Relaxed surfaces of MoGe2 (I4/mmm)

Miller indices refer to the conventional cell with roughly a = 3.3 Å, c = 8.2 Å. A slab's termination, or an adsorbate's site, needn't be the most stable one. Unless it was free, the lattice is the bulk crystal's, which may come from another functional.

A (001) slab (6 Ge and 3 Mo atoms), relaxed in r2SCAN:
9
Lattice="3.319 0 0 0 3.319 0 0 0 25.4206" pbc="T T F"
Ge 0 0 7.309
Mo 1.659 1.659 8.651
Ge 0 0 9.93
Ge 1.659 1.659 11.377
Mo 0 0 12.71
Ge 1.659 1.659 14.043
Ge 0 0 15.49
Mo 1.659 1.659 16.77
Ge 0 0 18.112

A (001) slab with N added as an adsorbate (24 Ge, 12 Mo and 1 N atoms), relaxed in r2SCAN with the first 20 atoms held:
37
Lattice="6.6379 0 0 0 6.6379 0 0 0 25.4206" pbc="T T F"
Ge 0 0 6.059
Ge 3.319 0 6.059
Ge 0 3.319 6.059
Ge 3.319 3.319 6.059
Mo 1.659 1.659 7.401
Mo 4.978 1.659 7.401
Mo 1.659 4.978 7.401
Mo 4.978 4.978 7.401
Ge 0 0 8.68
Ge 3.319 0 8.68
Ge 0 3.319 8.68
Ge 3.319 3.319 8.68
Ge 1.659 1.659 10.127
Ge 4.978 1.659 10.127
Ge 1.659 4.978 10.127
Ge 4.978 4.978 10.127
Mo 0 0 11.46
Mo 3.319 0 11.46
Mo 0 3.319 11.46
Mo 3.319 3.319 11.46
Ge 1.646 1.659 12.791
Ge 4.992 1.659 12.791
Ge 1.656 4.978 12.798
Ge 4.982 4.978 12.798
Ge 3.319 3.322 14.249
Ge 3.319 6.635 14.249
Ge 0 3.378 14.277
Ge 0 6.579 14.277
Mo 1.602 1.659 15.479
Mo 5.036 1.659 15.479
Mo 1.668 4.978 15.564
Mo 4.97 4.978 15.564
N 0 1.659 16.798
Ge 3.319 0.004 16.856
Ge 3.319 3.315 16.856
Ge 0 3.526 17.272
Ge 0 6.431 17.272

A (001) slab (24 Ge and 12 Mo atoms), relaxed in r2SCAN with the first 20 atoms held:
36
Lattice="6.6379 0 0 0 6.6379 0 0 0 25.4206" pbc="T T F"
Ge 0 0 6.059
Ge 3.319 0 6.059
Ge 0 3.319 6.059
Ge 3.319 3.319 6.059
Mo 1.659 1.659 7.401
Mo 4.978 1.659 7.401
Mo 1.659 4.978 7.401
Mo 4.978 4.978 7.401
Ge 0 0 8.68
Ge 3.319 0 8.68
Ge 0 3.319 8.68
Ge 3.319 3.319 8.68
Ge 1.659 1.659 10.127
Ge 4.978 1.659 10.127
Ge 1.659 4.978 10.127
Ge 4.978 4.978 10.127
Mo 0 0 11.46
Mo 3.319 0 11.46
Mo 0 3.319 11.46
Mo 3.319 3.319 11.46
Ge 1.66 1.659 12.79
Ge 4.978 1.659 12.79
Ge 1.659 4.978 12.79
Ge 4.979 4.978 12.79
Ge 0 0 14.233
Ge 3.319 0 14.234
Ge 0 3.319 14.233
Ge 3.319 3.319 14.234
Mo 1.659 1.659 15.518
Mo 4.979 1.659 15.518
Mo 1.659 4.978 15.519
Mo 4.979 4.978 15.519
Ge 0 0 16.846
Ge 3.319 0.001 16.847
Ge 0 3.319 16.846
Ge 3.319 3.318 16.847

A (001) slab with O added as an adsorbate (24 Ge, 12 Mo and 1 O atoms), relaxed in r2SCAN with the first 20 atoms held:
37
Lattice="6.6379 0 0 0 6.6379 0 0 0 25.4206" pbc="T T F"
Ge 0 0 6.059
Ge 3.319 0 6.059
Ge 0 3.319 6.059
Ge 3.319 3.319 6.059
Mo 1.659 1.659 7.401
Mo 4.978 1.659 7.401
Mo 1.659 4.978 7.401
Mo 4.978 4.978 7.401
Ge 0 0 8.68
Ge 3.319 0 8.68
Ge 0 3.319 8.68
Ge 3.319 3.319 8.68
Ge 1.659 1.659 10.127
Ge 4.978 1.659 10.127
Ge 1.659 4.978 10.127
Ge 4.978 4.978 10.127
Mo 0 0 11.46
Mo 3.319 0 11.46
Mo 0 3.319 11.46
Mo 3.319 3.319 11.46
Ge 1.659 1.667 12.771
Ge 4.978 1.663 12.796
Ge 1.659 4.979 12.796
Ge 4.978 4.97 12.795
Ge 3.331 6.626 14.243
Ge 6.625 6.626 14.243
Ge 3.323 3.324 14.266
Ge 6.634 3.324 14.266
Mo 1.659 1.644 15.449
Mo 4.978 5.013 15.419
Mo 4.978 1.709 15.702
Mo 1.659 4.96 15.663
Ge 3.32 0.001 16.876
Ge 6.637 0.001 16.876
Ge 0.165 3.198 16.978
Ge 3.153 3.198 16.978
O 1.659 2.116 17.63

A (001) slab with O added as an adsorbate (24 Ge, 12 Mo and 1 O atoms), relaxed in r2SCAN with the first 20 atoms held:
37
Lattice="6.6379 0 0 0 6.6379 0 0 0 25.4206" pbc="T T F"
Ge 0 0 6.059
Ge 3.319 0 6.059
Ge 0 3.319 6.059
Ge 3.319 3.319 6.059
Mo 1.659 1.659 7.401
Mo 4.978 1.659 7.401
Mo 1.659 4.978 7.401
Mo 4.978 4.978 7.401
Ge 0 0 8.68
Ge 3.319 0 8.68
Ge 0 3.319 8.68
Ge 3.319 3.319 8.68
Ge 1.659 1.659 10.127
Ge 4.978 1.659 10.127
Ge 1.659 4.978 10.127
Ge 4.978 4.978 10.127
Mo 0 0 11.46
Mo 3.319 0 11.46
Mo 0 3.319 11.46
Mo 3.319 3.319 11.46
Ge 1.656 1.656 12.766
Ge 4.978 1.658 12.8
Ge 1.658 4.978 12.8
Ge 4.982 4.982 12.797
Ge 3.326 3.326 14.234
Ge 0.005 0.005 14.251
Ge 6.619 3.34 14.281
Ge 3.34 6.619 14.281
Mo 1.664 1.664 15.434
Mo 4.969 4.969 15.418
Mo 4.985 1.634 15.687
Mo 1.634 4.985 15.687
Ge 3.367 3.367 16.845
Ge 0.103 0.103 16.936
Ge 3.15 0.137 17
Ge 0.137 3.15 17
O 1.407 1.407 17.601

A (001) slab with O added as an adsorbate (24 Ge, 12 Mo and 1 O atoms), relaxed in r2SCAN with the first 20 atoms held:
37
Lattice="6.6379 0 0 0 6.6379 0 0 0 25.4206" pbc="T T F"
Ge 0 0 6.059
Ge 3.319 0 6.059
Ge 0 3.319 6.059
Ge 3.319 3.319 6.059
Mo 1.659 1.659 7.401
Mo 4.978 1.659 7.401
Mo 1.659 4.978 7.401
Mo 4.978 4.978 7.401
Ge 0 0 8.68
Ge 3.319 0 8.68
Ge 0 3.319 8.68
Ge 3.319 3.319 8.68
Ge 1.659 1.659 10.127
Ge 4.978 1.659 10.127
Ge 1.659 4.978 10.127
Ge 4.978 4.978 10.127
Mo 0 0 11.46
Mo 3.319 0 11.46
Mo 0 3.319 11.46
Mo 3.319 3.319 11.46
Ge 1.659 1.659 12.763
Ge 4.978 1.659 12.803
Ge 1.659 4.978 12.803
Ge 4.978 4.978 12.802
Ge 3.336 3.336 14.267
Ge 6.621 3.336 14.267
Ge 3.336 6.621 14.267
Ge 6.621 6.621 14.267
Mo 1.659 1.659 15.418
Mo 4.978 4.978 15.436
Mo 4.978 1.659 15.688
Mo 1.659 4.978 15.688
Ge 0.113 0.113 16.951
Ge 3.206 0.113 16.951
Ge 0.113 3.206 16.951
Ge 3.206 3.206 16.951
O 1.659 1.659 17.576
